Relaxed structures: amorphous Fe76B14Co10

A learned potential made each cell by melting and quenching, and DFT then relaxed it at 0 K.

A cell of the glass, with its volume free (14 B, 10 Co and 76 Fe atoms), relaxed in r2SCAN:
100
Lattice="10.3065 0 0 0 10.3065 0 0 0 10.3065" pbc="T T T"
B 4.339 8.663 0.325
Fe 10.26 9.784 0.342
Fe 2.116 3.3 0.43
Fe 4.318 4.459 0.416
Co 6.24 0.337 0.539
Fe 2.192 8.737 0.629
Fe 2.011 0.947 0.998
Fe 6.91 3.243 1.007
Fe 6.254 5.8 1.039
Fe 4.585 1.993 1.084
Co 9.43 3.254 1.18
Co 6.118 8.387 1.402
Fe 8.283 7.291 1.499
B 1.7 6.944 1.632
B 7.785 1.434 1.718
Fe 0.118 5.472 1.706
Fe 4.138 7.018 1.759
Co 8.225 9.752 1.89
Fe 3.978 9.923 1.911
Fe 9.915 1.208 2.156
B 3.425 3.252 2.17
Fe 2.677 5.173 2.16
Fe 0.142 8.176 2.25
Fe 7.978 4.931 2.363
Fe 5.369 4.19 2.831
Fe 6.256 0.606 2.933
Fe 1.381 2.833 2.894
Fe 2.46 8.065 3.206
Fe 1.547 0.018 3.282
Co 7.804 2.669 3.271
Fe 3.846 1.522 3.45
Fe 6.383 6.581 3.387
Fe 5.011 8.706 3.631
Fe 9.726 4.083 3.685
Fe 9.099 6.732 3.75
Fe 1.16 5.951 3.887
Fe 9.527 9.692 3.892
Fe 3.173 3.907 4.147
Fe 3.836 6.486 4.225
Fe 7.461 8.685 4.216
B 0.637 8.281 4.257
Co 10.071 1.598 4.505
B 7.672 1.165 4.59
Fe 7.427 4.85 4.729
Fe 5.806 2.534 4.806
Fe 3.246 9.443 5.083
Fe 2.085 1.598 5.154
Fe 5.997 10.267 5.288
B 7.781 6.895 5.373
Fe 5.112 4.95 5.474
B 4.163 0.996 5.568
Fe 0.841 3.732 5.604
Fe 5.702 7.418 5.616
Fe 8.525 2.917 5.693
Co 9.524 5.488 5.846
Fe 1.683 7.401 5.803
Fe 9.533 8.029 5.945
Fe 0.894 9.811 5.936
Co 2.627 5.189 5.977
Fe 8.618 0.129 6.077
B 7.059 1.488 6.288
Fe 3.771 3.022 6.295
Fe 0.195 1.625 6.971
Fe 6.364 3.508 7.014
Fe 3.648 7.108 6.98
B 2.526 8.992 7.02
Fe 7.132 5.782 7.052
Fe 7.404 8.339 7.104
Fe 4.723 9.354 7.059
Fe 2.914 0.81 7.313
Fe 5.271 1.412 7.271
Fe 1.234 5.636 7.744
Fe 9.45 4.053 7.755
B 5.62 7.238 7.783
Fe 8.322 2.012 7.941
Fe 1.819 3.186 7.857
Fe 4.247 4.989 7.898
Fe 9.265 6.737 8.026
Fe 6.984 0.134 8.142
Fe 1.104 7.987 8.215
Fe 9.524 9.797 8.158
Fe 4.047 2.829 8.837
Co 3.339 8.565 8.83
Fe 1.484 10.236 8.885
B 2.648 4.536 9.167
Fe 6.433 4.549 9.181
Fe 5.76 8.845 9.168
B 2.357 1.722 9.314
Fe 7.162 6.917 9.329
Fe 6.239 2.162 9.361
Fe 0.178 1.968 9.532
Fe 3.998 0.377 9.643
B 8.489 3.226 9.626
Fe 0.395 4.529 9.678
Fe 4.708 6.712 9.675
Fe 8.037 9.003 9.898
Fe 2.341 6.317 10.028
Co 8.382 1.149 10.168
Fe 10.303 7.197 10.234
Fe 8.511 5.236 10.271

A cell of the glass, with its volume free (14 B, 10 Co and 76 Fe atoms), relaxed in r2SCAN:
100
Lattice="10.3188 0 0 0 10.3188 0 0 0 10.3188" pbc="T T T"
Fe 8.109 2.708 0.065
Fe 9.857 8.297 0.211
Fe 3.623 4.224 0.438
Fe 1.236 5.139 0.367
Fe 7.614 6.965 0.404
Fe 5.631 5.643 0.489
Fe 2.074 8.953 0.614
Fe 10.185 0.231 0.738
Fe 0.078 2.699 0.809
Fe 6.114 1.068 0.908
Fe 8.943 4.814 0.949
B 4.152 8.656 0.883
Fe 3.206 6.703 1.178
B 1.119 7.216 1.184
Fe 3.885 0.339 1.25
Fe 6.226 3.425 1.327
Fe 7.918 9.161 1.324
Fe 2.341 2.49 1.605
B 1.792 0.37 1.671
Fe 8.297 1.158 1.99
B 2.417 4.633 2.051
Fe 5.525 7.434 2.072
Fe 9.635 6.822 2.219
Fe 7.137 5.478 2.424
Co 0.487 4.224 2.513
Fe 4.419 4.838 2.681
Fe 0.848 8.94 2.692
Fe 6.084 9.752 2.689
Fe 4.506 2.202 2.803
Fe 3.363 8.758 2.761
Fe 8.435 3.343 2.903
Fe 0.322 1.501 2.988
Fe 1.8 6.341 3.13
B 3.898 6.813 3.297
B 6.288 3.786 3.475
Fe 7.524 7.66 3.464
Fe 8.914 9.663 3.492
Fe 2.464 0.596 3.612
Fe 6.655 1.661 3.759
B 0.005 5.616 3.842
Fe 2.473 3.558 3.943
Fe 4.575 10.191 4.44
Fe 8.387 5.488 4.527
Fe 5.86 5.747 4.475
Co 5.11 7.978 4.472
Fe 9.997 7.501 4.636
Fe 10.193 3.635 4.718
Fe 9.032 1.395 4.864
Fe 2.404 8.204 4.932
Fe 4.93 3.612 5.048
Fe 3.456 5.748 5.03
Co 6.899 9.686 5.047
Co 0.612 9.829 4.958
Co 1.305 1.852 5.309
Fe 3.729 1.738 5.424
Fe 7.504 3.348 5.462
Fe 1.12 5.589 5.602
B 2.514 0.014 5.77
Fe 7.044 7.453 5.942
Co 8.97 9.129 5.996
Fe 6.061 1.16 6.171
B 5.028 6.816 6.247
Fe 2.489 3.502 6.546
Fe 4.57 9.033 6.68
Fe 9.958 2.866 6.922
Fe 6.633 5.178 6.872
Fe 9.175 5.18 6.941
Fe 0.303 7.382 7.029
Fe 8.321 0.846 7.088
Co 4.288 5.068 7.112
Co 3.046 7.116 7.094
Fe 0.61 0.676 7.17
Fe 4.933 2.773 7.416
Fe 1.932 9.107 7.415
Fe 3.159 0.946 7.644
Fe 6.912 9.252 7.675
Co 8.225 7.171 7.911
Fe 7.588 2.925 7.954
Fe 1.483 5.211 8.014
Fe 5.745 7.049 8.344
Fe 9.517 9.229 8.322
Fe 5.479 0.573 8.583
B 3.461 3.932 8.615
Co 9.891 1.529 9.042
Fe 1.731 2.9 9.018
Fe 9.848 3.943 9.06
Fe 5.504 4.195 9.106
Fe 3.765 8.895 9.083
Fe 7.644 5.101 9.175
Fe 3.605 6.043 9.18
Fe 1.583 7.389 9.279
B 0.903 9.53 9.308
Fe 9.793 6.268 9.363
B 7.899 8.596 9.489
Fe 7.858 0.423 9.564
B 6.245 2.299 9.565
Fe 2.064 0.787 9.842
Fe 4.151 2.147 9.852
Fe 5.967 9.12 10.248
B 4.842 7.382 10.265

A cell of the glass, with its volume free (14 B, 10 Co and 76 Fe atoms), relaxed in r2SCAN:
100
Lattice="10.3111 0 0 0 10.3111 0 0 0 10.3111" pbc="T T T"
Fe 1.092 2.763 0.145
Fe 4.832 7.858 0.074
Fe 7.338 7.884 0.085
Fe 4.485 0.394 0.307
Co 4.621 4.642 0.358
Fe 7.241 4.142 0.481
Fe 7.032 1.005 0.709
Fe 0.838 5.676 0.768
Fe 9.747 7.909 0.774
Fe 10.153 0.71 0.867
B 1.35 9.412 0.877
Fe 9.62 4.064 1.314
B 8.338 5.878 1.364
Fe 6.159 6.085 1.383
Fe 3.349 6.263 1.505
Fe 5.585 2.986 1.823
Fe 2.61 3.772 1.799
Fe 5.964 9.357 1.774
Fe 2.066 1.095 1.964
Fe 3.289 9.037 1.956
Fe 8.521 2.215 2.248
B 0.528 2.575 2.176
Co 1.319 7.429 2.197
Fe 8.502 9.753 2.155
Fe 7.694 7.466 2.611
Fe 4.303 1.088 2.668
Fe 0.648 9.495 2.739
Fe 7.585 4.437 2.911
Fe 9.634 6.011 3.006
Fe 5.142 7.478 3.021
Fe 4.684 4.986 3.091
B 9.616 8.048 3.053
Fe 6.528 1.114 3.229
Fe 0.104 1.164 3.632
Fe 1.826 5.304 3.573
B 1.541 2.779 3.713
Fe 10.123 3.866 3.731
B 8.395 0.647 3.851
Fe 3.542 3.108 3.939
Fe 3.044 7.411 3.991
Fe 4.427 9.497 4.249
Co 6.593 6.033 4.323
Fe 6.914 9.111 4.26
Fe 0.743 7.509 4.535
Fe 6.06 3.247 4.582
Fe 8.567 2.486 4.668
Fe 9.351 9.366 4.664
Fe 1.785 9.69 4.8
B 0.055 5.58 4.988
Fe 8.628 7.164 5.132
Co 4.667 1.324 5.197
B 0.34 2.466 5.161
Fe 8.303 4.738 5.395
Fe 3.867 5.537 5.36
Fe 2.19 1.619 5.493
Fe 7.185 0.865 5.6
Fe 1.532 4.072 5.678
Fe 5.519 7.551 5.666
B 3.435 0.026 6.155
Fe 10.004 0.723 6.154
B 7.519 2.99 6.321
Fe 3.893 3.284 6.259
Fe 3.24 8.259 6.319
Fe 1.741 6.363 6.373
Fe 5.962 4.836 6.533
Fe 5.4 9.849 6.624
Fe 0.261 8.442 6.714
Fe 7.832 9.126 6.79
Fe 9.711 3.158 6.902
Fe 5.864 2.236 7.146
Fe 9.707 5.72 7.079
Co 7.459 6.534 7.23
B 2.855 4.752 7.268
Fe 1.717 10.271 7.363
B 1.144 4.701 7.668
Fe 8.007 1.322 7.842
B 9.563 9.921 7.854
Fe 3.877 1.31 8.008
Co 1.97 2.776 7.994
Co 5.672 7.898 8.001
B 1.975 8.023 7.978
Fe 7.648 4.019 8.139
Fe 3.64 6.543 8.321
Fe 4.468 3.982 8.387
Fe 8.983 7.871 8.466
Fe 3.679 9.221 8.603
Fe 0.113 1.354 8.653
Fe 0.756 6.584 8.803
Fe 6.18 10.147 8.932
Co 10.211 4.153 9.073
Fe 6.081 5.806 9.09
Co 0.633 9.156 9.22
Fe 5.885 2.464 9.552
Fe 2.42 4.75 9.557
Fe 8.659 5.754 9.634
Fe 8.543 9.961 9.694
Fe 2.194 0.56 9.832
Fe 8.711 2.487 9.858
Co 3.505 2.517 10.245
Fe 2.291 7.774 10.227

A cell of the glass, with its volume free (14 B, 10 Co and 76 Fe atoms), relaxed in r2SCAN:
100
Lattice="10.2982 0 0 0 10.2982 0 0 0 10.2982" pbc="T T T"
Fe 7.161 3.68 0.116
Fe 9.796 3.813 0.106
Fe 1.202 5.632 0.139
Fe 4.221 9.455 0.065
Fe 4.051 1.936 0.166
Fe 3.802 6.608 0.549
Co 2.088 3.317 0.563
Fe 4.853 4.253 0.843
Fe 2.21 0.447 0.943
Fe 6.542 6.098 1.096
B 6.358 9.743 1.241
Fe 9.061 6.057 1.333
Fe 8.38 0.301 1.634
Fe 0.21 1.717 1.615
Fe 7.904 8.268 1.623
Fe 0.108 9.091 1.708
Fe 6.283 1.788 1.855
Fe 5.279 8.112 1.956
Fe 8.515 3.062 2.149
Fe 4.388 0.161 2.237
Fe 0.397 4.286 2.22
Fe 2.761 4.86 2.303
Fe 1.064 6.738 2.286
Fe 2.824 8.51 2.258
Fe 3.912 2.665 2.614
Fe 6.591 4.308 2.688
B 1.796 2.907 2.86
Fe 4.789 5.932 2.943
B 9.322 7.385 3.018
Fe 1.868 0.775 3.242
B 10.132 0.343 3.289
Fe 6.533 9.889 3.337
Fe 7.016 7.087 3.513
Fe 8.988 5.221 3.592
Co 8.356 1.252 3.725
Fe 0.828 8.766 3.87
Fe 0.005 2.573 4.101
Fe 8.756 9.161 4.07
Fe 6.319 2.444 4.173
Fe 2.798 6.66 4.244
Fe 4.9 8.281 4.297
B 8.177 3.407 4.403
Fe 1.421 4.56 4.429
Fe 4.477 0.927 4.504
Co 2.927 9.462 4.495
Fe 4.406 4.109 4.68
Fe 0.228 6.662 4.708
Co 6.783 5.13 4.884
Fe 2.467 2.4 4.963
B 4.973 6.195 5.024
B 6.95 8.68 5.077
Fe 8.384 7.093 5.447
Fe 0.388 0.267 5.573
Co 6.646 0.385 5.581
B 10.042 8.473 5.811
Fe 9.474 4.463 5.855
Fe 8.655 1.826 5.953
Fe 1.777 8.083 6.077
B 1.476 5.967 6.176
Fe 6.889 3.305 6.339
Fe 6.097 7.284 6.382
B 4.938 0.435 6.539
Fe 2.711 0.498 6.491
Fe 4.633 2.434 6.507
Fe 3.563 6.565 6.531
Fe 2.585 4.317 6.631
Fe 4.225 8.87 6.611
Fe 0.699 2.564 6.665
Fe 8.391 9.395 6.673
Fe 5.19 4.926 6.96
Fe 7.673 5.487 7.072
Fe 9.996 6.706 7.226
B 1.07 0.778 7.727
Fe 0.475 9.009 7.827
Co 9.41 0.856 7.917
Fe 6.151 9.429 7.917
Fe 7.033 1.529 7.958
B 2.556 8.545 7.961
Fe 2.769 2.44 8.142
Fe 8.954 3.279 8.091
Fe 7.903 7.61 8.137
B 6.994 4.041 8.328
Fe 1.835 6.609 8.265
Co 4.503 0.779 8.376
Co 0.88 4.331 8.404
Fe 4.275 7.511 8.645
Co 5.223 3.173 8.768
Co 2.452 0.042 8.96
Fe 3.423 4.737 9.081
Fe 5.931 5.739 9.122
Fe 0.764 2.103 9.35
Fe 8.537 5.449 9.26
Fe 8.182 9.499 9.629
Fe 9.972 7.598 9.797
Fe 0.137 10.204 9.92
Fe 6.242 0.771 10.025
Fe 6.136 8.157 10.009
Fe 8.592 1.744 10.075
B 7.926 7.211 10.173
Fe 1.978 8.283 10.169
